Relaxed surfaces of W2N (P63/mmc)

Miller indices refer to the conventional cell with roughly a = 2.9 Å, c = 10.3 Å. A slab's termination, or an adsorbate's site, needn't be the most stable one. Unless it was free, the lattice is the bulk crystal's, which may come from another functional.

A (0001) slab (4 N and 8 W atoms), relaxed in RPBE:
12
Lattice="2.8786 0 0 0 4.9859 0 0 0 25.1436" pbc="T T F"
N 1.439 4.397 7.694
W 0 3.382 8.686
W 1.439 0.945 8.871
W 1.439 4.022 11.104
W 0 1.514 11.159
N 1.439 0.698 12.566
N 0 3.191 12.577
W 0 1.529 14.039
W 1.439 4.007 13.984
W 0 3.438 16.273
W 1.439 0.889 16.457
N 0 1.904 17.45

A (0001) slab with H added as an adsorbate (1 H, 16 N and 32 W atoms), relaxed in RPBE with the first 28 atoms held:
49
Lattice="5.7573 4.9859 0 -5.7573 4.9859 0 0 0 25.1436" pbc="T T F"
N -4.318 4.397 6.444
N -1.439 4.397 6.444
N 1.439 4.397 6.444
N 4.318 4.397 6.444
W -2.879 3.382 7.436
W 0 3.382 7.436
W 2.879 3.382 7.436
W 0 8.368 7.436
W -4.318 5.931 7.621
W -1.439 5.931 7.621
W 1.439 5.931 7.621
W 4.318 5.931 7.621
W 0 1.514 9.909
W -4.318 4.022 9.854
W -1.439 4.022 9.854
W 1.439 4.022 9.854
W 4.318 4.022 9.854
W -2.879 6.5 9.909
W 0 6.5 9.909
W 2.879 6.5 9.909
N -2.879 3.191 11.327
N 0 3.191 11.327
N 2.879 3.191 11.327
N -4.318 5.684 11.316
N -1.439 5.684 11.316
N 1.439 5.684 11.316
N 4.318 5.684 11.316
N 0 8.177 11.327
W -4.322 4.008 12.731
W -1.442 4.007 12.74
W 1.442 4.007 12.74
W 4.323 4.008 12.731
W 0 1.532 12.781
W -2.873 6.518 12.795
W 0 6.511 12.807
W 2.874 6.518 12.795
W 0 3.543 14.948
W -2.962 3.453 15.033
W 2.963 3.453 15.033
W 0.001 8.413 15.058
W -4.308 5.903 15.179
W -1.442 5.876 15.199
W 1.443 5.876 15.199
W 4.309 5.903 15.18
N -2.918 6.909 16.209
N 0 6.868 16.226
N 2.919 6.909 16.21
N 0.001 1.954 16.256
H 0.001 2.116 17.269

A (0001) slab with H added as an adsorbate (1 H, 16 N and 32 W atoms), relaxed in RPBE with the first 28 atoms held:
49
Lattice="5.7573 4.9859 0 -5.7573 4.9859 0 0 0 25.1436" pbc="T T F"
N -4.318 4.397 6.444
N -1.439 4.397 6.444
N 1.439 4.397 6.444
N 4.318 4.397 6.444
W -2.879 3.382 7.436
W 0 3.382 7.436
W 2.879 3.382 7.436
W 0 8.368 7.436
W -4.318 5.931 7.621
W -1.439 5.931 7.621
W 1.439 5.931 7.621
W 4.318 5.931 7.621
W 0 1.514 9.909
W -4.318 4.022 9.854
W -1.439 4.022 9.854
W 1.439 4.022 9.854
W 4.318 4.022 9.854
W -2.879 6.5 9.909
W 0 6.5 9.909
W 2.879 6.5 9.909
N -2.879 3.191 11.327
N 0 3.191 11.327
N 2.879 3.191 11.327
N -4.318 5.684 11.316
N -1.439 5.684 11.316
N 1.439 5.684 11.316
N 4.318 5.684 11.316
N 0 8.177 11.327
W -1.438 4.009 12.728
W 1.439 4.013 12.735
W 4.316 4.009 12.728
W 0.002 1.529 12.783
W -4.318 4.005 12.751
W -2.881 6.515 12.783
W -0.004 6.516 12.79
W 2.882 6.516 12.79
W -2.822 3.391 15.023
W -0.005 3.384 15.038
W 2.884 3.384 15.038
W -0.057 8.376 15.023
W -4.318 5.826 15.179
W 1.44 5.821 15.217
W -1.426 5.859 15.202
W 4.305 5.859 15.202
H -4.318 4.124 16.125
N -0.004 1.84 16.204
N -2.875 6.826 16.204
N 0.022 6.823 16.206
N 2.857 6.824 16.206
